Relaxed structures from a DFT study of an adlayer of SiCl on Co/Si-terminated CoSi2(110)

They can include metastable forms and reference structures, such as a clean host or a free molecule. Learned potentials proposed many of the starting structures, and made any amorphous part.

A slab (Cl12Co30Si72), relaxed in rev-vdW-DF2 with the first 54 atoms held:
114
Lattice="11.3475 0 0 -3.7825 10.6985 0 0 0 25" pbc="T T F"
Co 0 0 6
Si 6.935 0.446 6
Si 9.456 1.337 6
Co 5.043 1.783 6
Si 0.63 2.229 6
Si 3.152 3.12 6
Co -1.261 3.566 6
Si 5.674 4.012 6
Si 8.195 4.904 6
Co 3.783 5.349 6
Si -0.63 5.795 6
Si 1.891 6.687 6
Co -2.522 7.132 6
Si 4.413 7.578 6
Si 6.935 8.47 6
Co 2.522 8.915 6
Si -1.891 9.361 6
Si 0.63 10.253 6
Si 1.261 0.446 7.891
Co 8.195 0.892 7.891
Si 3.783 1.337 7.891
Si 6.304 2.229 7.891
Co 1.891 2.675 7.891
Si 8.826 3.12 7.891
Si 0 4.012 7.891
Co 6.935 4.458 7.891
Si 2.522 4.904 7.891
Si 5.043 5.795 7.891
Co 0.63 6.241 7.891
Si 7.565 6.687 7.891
Si -1.261 7.578 7.891
Co 5.674 8.024 7.891
Si 1.261 8.47 7.891
Si 3.782 9.361 7.891
Co -0.63 9.807 7.891
Si 6.304 10.253 7.891
Co 0 0 9.783
Si 6.935 0.446 9.783
Si 9.456 1.337 9.783
Co 5.043 1.783 9.783
Si 0.63 2.229 9.783
Si 3.152 3.12 9.783
Co -1.261 3.566 9.783
Si 5.674 4.012 9.783
Si 8.195 4.904 9.783
Co 3.783 5.349 9.783
Si -0.63 5.795 9.783
Si 1.891 6.687 9.783
Co -2.522 7.132 9.783
Si 4.413 7.578 9.783
Si 6.935 8.47 9.783
Co 2.522 8.915 9.783
Si -1.891 9.361 9.783
Si 0.63 10.253 9.783
Si 3.739 1.333 11.589
Si 6.298 2.212 11.648
Si 8.777 3.112 11.603
Si 2.531 4.916 11.648
Si 7.518 6.657 11.579
Si 1.229 8.439 11.587
Si 6.282 10.22 11.614
Si 1.245 0.451 11.718
Co 1.86 2.704 11.736
Si -0.058 4.017 11.736
Co 6.921 4.455 11.655
Si 5 5.784 11.707
Si -1.275 7.567 11.723
Co 5.675 8.005 11.692
Si 3.766 9.36 11.657
Co -0.65 9.796 11.712
Co 8.189 0.883 11.752
Co 0.616 6.211 11.751
Si 3.248 3.209 13.403
Si 2.001 6.699 13.422
Si 0.752 10.287 13.366
Si 9.485 1.351 13.509
Co 4.959 1.79 13.474
Si 0.456 2.205 13.508
Co 9.855 3.539 13.548
Si 5.664 3.942 13.49
Co 8.647 7.109 13.474
Si 4.369 7.619 13.525
Co 2.458 8.857 13.468
Si -2.036 9.31 13.541
Co 7.441 10.661 13.532
Si 6.834 0.407 13.612
Si 8.079 4.891 13.586
Si -0.8 5.768 13.587
Si 6.801 8.456 13.652
Co 3.803 5.371 13.808
Si 3.66 1.255 15.216
Si 7.333 6.575 15.206
Si 1.232 8.414 15.315
Si 6.172 10.101 15.317
Si 8.43 3.004 15.362
Si 1.611 2.436 15.523
Si 2.368 4.726 15.502
Si 5.186 5.743 15.545
Si -0.791 9.658 15.546
Si 0.438 6.146 15.618
Si 7.978 0.594 15.68
Si 6.285 3.739 16.382
Cl 9.717 3.535 16.901
Cl 4.845 1.825 16.983
Cl 8.263 6.735 17.031
Cl 4.779 7.076 17.121
Cl 2.13 8.914 17.124
Cl 6.916 9.764 17.204
Cl 1.009 1.903 17.424
Cl 2.998 4.577 17.523
Cl -1.244 9.532 17.564
Cl 0.004 6.175 17.652
Cl 7.795 0.7 17.761
Cl 6.641 4.018 18.417

A slab (Cl13Co30Si73), relaxed in rev-vdW-DF2 with the first 54 atoms held:
116
Lattice="11.3475 0 0 -3.7825 10.6985 0 0 0 25" pbc="T T F"
Co 0 0 6
Si 6.935 0.446 6
Si 9.456 1.337 6
Co 5.043 1.783 6
Si 0.63 2.229 6
Si 3.152 3.12 6
Co -1.261 3.566 6
Si 5.674 4.012 6
Si 8.195 4.904 6
Co 3.783 5.349 6
Si -0.63 5.795 6
Si 1.891 6.687 6
Co -2.522 7.132 6
Si 4.413 7.578 6
Si 6.935 8.47 6
Co 2.522 8.915 6
Si -1.891 9.361 6
Si 0.63 10.253 6
Si 1.261 0.446 7.891
Co 8.195 0.892 7.891
Si 3.783 1.337 7.891
Si 6.304 2.229 7.891
Co 1.891 2.675 7.891
Si 8.826 3.12 7.891
Si 0 4.012 7.891
Co 6.935 4.458 7.891
Si 2.522 4.904 7.891
Si 5.043 5.795 7.891
Co 0.63 6.241 7.891
Si 7.565 6.687 7.891
Si -1.261 7.578 7.891
Co 5.674 8.024 7.891
Si 1.261 8.47 7.891
Si 3.782 9.361 7.891
Co -0.63 9.807 7.891
Si 6.304 10.253 7.891
Co 0 0 9.783
Si 6.935 0.446 9.783
Si 9.456 1.337 9.783
Co 5.043 1.783 9.783
Si 0.63 2.229 9.783
Si 3.152 3.12 9.783
Co -1.261 3.566 9.783
Si 5.674 4.012 9.783
Si 8.195 4.904 9.783
Co 3.783 5.349 9.783
Si -0.63 5.795 9.783
Si 1.891 6.687 9.783
Co -2.522 7.132 9.783
Si 4.413 7.578 9.783
Si 6.935 8.47 9.783
Co 2.522 8.915 9.783
Si -1.891 9.361 9.783
Si 0.63 10.253 9.783
Si 3.767 1.351 11.609
Co 1.852 2.654 11.65
Si 2.508 4.87 11.604
Co 0.627 6.232 11.609
Si 7.561 6.696 11.585
Si 3.791 9.391 11.622
Si 6.304 10.238 11.582
Si 1.266 0.443 11.666
Si 6.288 2.203 11.669
Si -0.047 3.996 11.706
Si 4.952 5.803 11.659
Si -1.294 7.546 11.688
Si 1.268 8.438 11.664
Co -0.597 9.792 11.654
Si 8.862 3.191 11.775
Co 6.921 4.478 11.76
Co 5.672 8.053 11.77
Co 8.24 0.888 11.916
Si 5.473 3.894 13.448
Si -0.446 5.806 13.533
Si 1.832 6.567 13.488
Si 4.184 7.648 13.545
Si -1.767 9.533 13.501
Si 9.768 1.324 13.612
Si 0.776 2.318 13.569
Si 3.075 3.134 13.557
Si 0.654 10.148 13.554
Si 6.853 0.366 13.684
Co 4.882 1.656 13.654
Co 3.674 5.281 13.679
Si 7.449 5.361 13.729
Si 6.744 7.803 13.759
Co -2.111 7.343 13.972
Co -0.926 3.692 14.071
Co 2.23 8.655 14.301
Co 0.653 0.288 14.556
Si -0.002 7.996 14.749
Si 6.19 9.936 14.736
Si 2.892 1.003 14.798
Si 5.395 6.07 14.871
Si 6.397 2.491 15.152
Si 8.734 2.691 15.187
Si 9.168 5.268 15.174
Si -3.081 8.822 15.423
Si 2.504 5.033 15.658
Si 3.153 9.978 15.805
Si 0.517 3.792 15.915
Si 2.305 7.361 16.304
Si 0.624 1.449 16.5
Cl 5.152 9.646 16.763
Cl 3.088 1.049 16.928
Cl 5.668 6.413 16.869
Cl 0.094 7.793 16.942
Cl 9.196 2.108 17.148
Cl 6.068 3.02 17.115
Cl 8.635 5.413 17.157
Cl 3.338 4.297 17.449
Cl -3.036 8.596 17.487
Cl 2.233 10.642 17.526
Cl 0.105 4.526 17.873
Cl 2.952 7.585 18.294
Cl 0.384 0.978 18.527

A slab (Cl13Co30Si73), relaxed in rev-vdW-DF2 with the first 54 atoms held:
116
Lattice="11.3475 0 0 -3.7825 10.6985 0 0 0 25" pbc="T T F"
Co 0 0 6
Si 6.935 0.446 6
Si 9.456 1.337 6
Co 5.043 1.783 6
Si 0.63 2.229 6
Si 3.152 3.12 6
Co -1.261 3.566 6
Si 5.674 4.012 6
Si 8.195 4.904 6
Co 3.783 5.349 6
Si -0.63 5.795 6
Si 1.891 6.687 6
Co -2.522 7.132 6
Si 4.413 7.578 6
Si 6.935 8.47 6
Co 2.522 8.915 6
Si -1.891 9.361 6
Si 0.63 10.253 6
Si 1.261 0.446 7.891
Co 8.195 0.892 7.891
Si 3.783 1.337 7.891
Si 6.304 2.229 7.891
Co 1.891 2.675 7.891
Si 8.826 3.12 7.891
Si 0 4.012 7.891
Co 6.935 4.458 7.891
Si 2.522 4.904 7.891
Si 5.043 5.795 7.891
Co 0.63 6.241 7.891
Si 7.565 6.687 7.891
Si -1.261 7.578 7.891
Co 5.674 8.024 7.891
Si 1.261 8.47 7.891
Si 3.782 9.361 7.891
Co -0.63 9.807 7.891
Si 6.304 10.253 7.891
Co 0 0 9.783
Si 6.935 0.446 9.783
Si 9.456 1.337 9.783
Co 5.043 1.783 9.783
Si 0.63 2.229 9.783
Si 3.152 3.12 9.783
Co -1.261 3.566 9.783
Si 5.674 4.012 9.783
Si 8.195 4.904 9.783
Co 3.783 5.349 9.783
Si -0.63 5.795 9.783
Si 1.891 6.687 9.783
Co -2.522 7.132 9.783
Si 4.413 7.578 9.783
Si 6.935 8.47 9.783
Co 2.522 8.915 9.783
Si -1.891 9.361 9.783
Si 0.63 10.253 9.783
Si 3.774 1.352 11.616
Co 1.859 2.65 11.648
Si 2.508 4.869 11.604
Co 0.632 6.244 11.609
Si 7.547 6.688 11.57
Si 1.255 8.446 11.646
Si 3.797 9.387 11.611
Si 6.301 10.239 11.581
Si 1.271 0.445 11.655
Si 6.284 2.197 11.68
Si -0.041 4.004 11.703
Si 4.953 5.8 11.659
Si -1.3 7.548 11.696
Co -0.6 9.792 11.655
Si 8.866 3.187 11.777
Co 6.923 4.472 11.76
Co 5.673 8.055 11.779
Co 8.226 0.88 11.924
Si 5.479 3.892 13.467
Si -0.438 5.834 13.531
Si 1.844 6.608 13.482
Si -1.774 9.562 13.512
Si 9.783 1.3 13.598
Si 0.772 2.322 13.556
Si 3.074 3.124 13.569
Si 4.18 7.676 13.571
Si 0.647 10.158 13.557
Si 6.841 0.325 13.721
Co 4.883 1.667 13.663
Co 3.672 5.287 13.652
Si 7.455 5.354 13.723
Si 6.779 7.779 13.753
Co -0.93 3.718 14.031
Co -2.096 7.364 13.996
Co 2.229 8.681 14.386
Co 0.608 0.304 14.569
Si 6.171 9.894 14.725
Si 0.003 8.008 14.782
Si 2.874 0.978 14.869
Si 5.392 6.065 14.858
Si 8.732 2.7 15.111
Si 6.404 2.426 15.184
Si 9.175 5.28 15.172
Si -3.081 8.833 15.439
Si 2.512 5.01 15.609
Si 0.505 3.838 15.877
Si 3.142 9.978 15.92
Si 2.31 7.313 16.336
Si 0.364 1.519 16.452
Cl 5.195 9.578 16.759
Cl 3.339 0.738 16.881
Cl 5.668 6.334 16.867
Cl 0.101 7.765 16.972
Cl 9.333 2.044 17.081
Cl 6.198 2.914 17.182
Cl 8.646 5.368 17.162
Cl 3.392 4.094 17.287
Cl 8.298 8.586 17.501
Cl 2.441 10.557 17.775
Cl 0.157 4.574 17.855
Cl 2.955 7.426 18.332
Cl 0.558 1.053 18.476

A slab (Cl13Co30Si73), relaxed in rev-vdW-DF2 with the first 54 atoms held:
116
Lattice="11.3475 0 0 -3.7825 10.6985 0 0 0 25" pbc="T T F"
Co 0 0 6
Si 6.935 0.446 6
Si 9.456 1.337 6
Co 5.043 1.783 6
Si 0.63 2.229 6
Si 3.152 3.12 6
Co -1.261 3.566 6
Si 5.674 4.012 6
Si 8.195 4.904 6
Co 3.783 5.349 6
Si -0.63 5.795 6
Si 1.891 6.687 6
Co -2.522 7.132 6
Si 4.413 7.578 6
Si 6.935 8.47 6
Co 2.522 8.915 6
Si -1.891 9.361 6
Si 0.63 10.253 6
Si 1.261 0.446 7.891
Co 8.195 0.892 7.891
Si 3.783 1.337 7.891
Si 6.304 2.229 7.891
Co 1.891 2.675 7.891
Si 8.826 3.12 7.891
Si 0 4.012 7.891
Co 6.935 4.458 7.891
Si 2.522 4.904 7.891
Si 5.043 5.795 7.891
Co 0.63 6.241 7.891
Si 7.565 6.687 7.891
Si -1.261 7.578 7.891
Co 5.674 8.024 7.891
Si 1.261 8.47 7.891
Si 3.782 9.361 7.891
Co -0.63 9.807 7.891
Si 6.304 10.253 7.891
Co 0 0 9.783
Si 6.935 0.446 9.783
Si 9.456 1.337 9.783
Co 5.043 1.783 9.783
Si 0.63 2.229 9.783
Si 3.152 3.12 9.783
Co -1.261 3.566 9.783
Si 5.674 4.012 9.783
Si 8.195 4.904 9.783
Co 3.783 5.349 9.783
Si -0.63 5.795 9.783
Si 1.891 6.687 9.783
Co -2.522 7.132 9.783
Si 4.413 7.578 9.783
Si 6.935 8.47 9.783
Co 2.522 8.915 9.783
Si -1.891 9.361 9.783
Si 0.63 10.253 9.783
Si 6.372 2.243 11.524
Co 1.875 2.647 11.569
Si 2.503 4.887 11.579
Si 4.977 5.775 11.643
Co 0.668 6.265 11.614
Si 7.586 6.712 11.649
Si 3.776 9.407 11.618
Co -0.566 9.8 11.635
Si 6.274 10.229 11.606
Si 3.82 1.352 11.719
Si -0.02 4.018 11.7
Co 6.907 4.451 11.729
Si -1.287 7.568 11.664
Si 1.295 8.458 11.662
Si 1.248 0.431 11.753
Si 8.935 3.191 11.849
Co 5.645 8.021 11.767
Co 8.179 0.902 11.882
Si 3.019 3.14 13.423
Si 0.704 2.348 13.503
Si 5.468 3.82 13.513
Si -0.499 5.896 13.459
Si 4.066 7.673 13.537
Si -1.733 9.447 13.5
Si 0.609 10.168 13.545
Co 3.615 5.397 13.564
Si 1.76 6.686 13.616
Si 7.466 5.304 13.702
Si 6.621 7.722 13.778
Si 9.689 0.332 13.89
Si 7.074 1.556 13.85
Co -0.941 3.813 13.928
Co -2.22 7.285 13.864
Co 4.682 1.692 14.136
Co 0.646 0.251 14.301
Co 2.03 8.713 14.654
Si 8.986 2.404 14.816
Si 5.379 5.898 14.842
Si -0.164 7.935 14.865
Si 4.235 9.643 14.92
Si 9.182 5.243 15.144
Si 2.745 0.707 15.163
Si 7.928 8.918 15.215
Si 5.945 0.196 15.389
Si 2.505 4.592 15.356
Si 0.392 3.733 15.842
Si 3.667 2.705 16.09
Si 0.62 1.428 16.211
Cl 5.743 5.691 16.844
Si 2.004 7.978 16.773
Cl -0.504 10.172 16.838
Cl 9.215 1.948 16.881
Cl -0.144 7.129 16.925
Cl 4.863 9.191 16.883
Cl 8.728 5.191 17.145
Cl 8.002 8.394 17.209
Cl 6.307 0.896 17.299
Cl 2.816 6.092 17.385
Cl 0.221 4.196 17.916
Cl 0.676 0.854 18.198
Cl 3.863 2.747 18.166
Cl 1.967 8.776 18.686

A slab (Cl13Co30Si73), relaxed in rev-vdW-DF2 with the first 54 atoms held:
116
Lattice="11.3475 0 0 -3.7825 10.6985 0 0 0 25" pbc="T T F"
Co 0 0 6
Si 6.935 0.446 6
Si 9.456 1.337 6
Co 5.043 1.783 6
Si 0.63 2.229 6
Si 3.152 3.12 6
Co -1.261 3.566 6
Si 5.674 4.012 6
Si 8.195 4.904 6
Co 3.783 5.349 6
Si -0.63 5.795 6
Si 1.891 6.687 6
Co -2.522 7.132 6
Si 4.413 7.578 6
Si 6.935 8.47 6
Co 2.522 8.915 6
Si -1.891 9.361 6
Si 0.63 10.253 6
Si 1.261 0.446 7.891
Co 8.195 0.892 7.891
Si 3.783 1.337 7.891
Si 6.304 2.229 7.891
Co 1.891 2.675 7.891
Si 8.826 3.12 7.891
Si 0 4.012 7.891
Co 6.935 4.458 7.891
Si 2.522 4.904 7.891
Si 5.043 5.795 7.891
Co 0.63 6.241 7.891
Si 7.565 6.687 7.891
Si -1.261 7.578 7.891
Co 5.674 8.024 7.891
Si 1.261 8.47 7.891
Si 3.782 9.361 7.891
Co -0.63 9.807 7.891
Si 6.304 10.253 7.891
Co 0 0 9.783
Si 6.935 0.446 9.783
Si 9.456 1.337 9.783
Co 5.043 1.783 9.783
Si 0.63 2.229 9.783
Si 3.152 3.12 9.783
Co -1.261 3.566 9.783
Si 5.674 4.012 9.783
Si 8.195 4.904 9.783
Co 3.783 5.349 9.783
Si -0.63 5.795 9.783
Si 1.891 6.687 9.783
Co -2.522 7.132 9.783
Si 4.413 7.578 9.783
Si 6.935 8.47 9.783
Co 2.522 8.915 9.783
Si -1.891 9.361 9.783
Si 0.63 10.253 9.783
Si 1.279 0.439 11.592
Si 2.542 4.848 11.61
Si 5.034 5.809 11.647
Co 0.612 6.227 11.62
Si 3.802 9.39 11.583
Si 6.304 10.269 11.615
Si 3.83 1.356 11.684
Si 6.266 2.26 11.685
Co 1.899 2.638 11.707
Si 8.856 3.132 11.69
Si 0.008 3.983 11.652
Si 7.614 6.75 11.704
Si -1.251 7.592 11.659
Co 5.663 8.06 11.739
Si 1.271 8.454 11.682
Co -0.586 9.839 11.67
Co 8.097 0.875 11.786
Co 6.993 4.51 11.818
Si 9.487 1.335 13.45
Si 1.852 6.487 13.416
Si 4.161 7.636 13.435
Si 5.559 3.931 13.488
Si 8.489 5.109 13.507
Si 0.723 2.007 13.582
Si 3.132 3.106 13.567
Co 3.784 5.307 13.614
Si -0.488 5.734 13.612
Si -1.719 9.641 13.607
Si 0.743 10.144 13.585
Si 6.935 0.53 13.73
Co -1.089 3.515 13.707
Co 4.968 1.708 13.81
Co -2.144 7.391 13.822
Si 6.918 8.07 13.755
Co 2.195 8.457 14.394
Si 6.851 10.315 14.488
Si -0.042 7.993 14.77
Si 5.379 6.31 14.954
Co 1.193 0.367 15.115
Si 8.772 2.775 15.235
Si 3.292 0.981 15.265
Si 6.387 2.582 15.381
Si 2.442 4.811 15.435
Si 7.223 4.965 15.411
Si 0.245 3.944 15.567
Si 3.315 9.866 15.665
Si -2.631 8.988 15.959
Si 2.468 7.084 16.217
Cl 5.427 9.707 16.215
Si 0.679 1.817 16.616
Cl -0.611 8.262 16.863
Cl 4.724 6.795 16.979
Cl 9.382 2.063 17.147
Cl 3.217 3.824 17.141
Cl 3.88 0.596 17.226
Cl -0.455 5.074 17.199
Cl 7.77 5.506 17.328
Cl 6.153 2.72 17.443
Cl 2.955 10.29 17.666
Cl 7.839 8.689 17.866
Cl 1.936 7.234 18.235
Cl 0.871 1.744 18.68
